Relaxed structures from a DFT study of gaseous ZnMe(SiH3); name: methyl(silyl)zinc

They can include metastable forms and fragments. An ion may have rearranged or come apart. Learned potentials proposed many of the starting structures.

The neutral form of ZnMe(SiH3) (1 C, 6 H, 1 Si and 1 Zn atoms, singlet), relaxed in ωB97X-D3(BJ):
9
pbc="F F F"
Zn 0.068 0.083 0.214
C 0.63 0.768 1.952
H -0.232 0.971 2.594
H 1.27 0.049 2.472
H 1.194 1.7 1.847
Si -0.611 -0.745 -1.893
H -1.893 -1.501 -1.814
H -0.82 0.346 -2.886
H 0.395 -1.672 -2.484

The cation of ZnMe(SiH3) (1 C, 6 H, 1 Si and 1 Zn atoms, charge +1, doublet), relaxed in ωB97X-D3(BJ):
9
pbc="F F F"
Zn 0.069 0.066 0.205
C 0.682 0.781 2
H -0.237 1.129 2.469
H 1.135 -0.083 2.484
H 1.383 1.571 1.74
Si -0.693 -0.794 -2.035
H -1.785 -1.7 -1.636
H -1.092 0.461 -2.697
H 0.539 -1.432 -2.53

The anion of ZnMe(SiH3) (1 C, 6 H, 1 Si and 1 Zn atoms, charge -1, doublet), relaxed in ωB97X-D3(BJ):
9
pbc="F F F"
Zn 0.966 0.11 0.01
C 0.587 0.665 1.922
H -0.079 -0.056 2.415
H 1.494 0.763 2.525
H 0.075 1.638 1.927
Si -0.492 -0.626 -1.803
H -1.992 -0.762 -1.612
H -0.423 0.249 -3.027
H -0.137 -1.981 -2.356
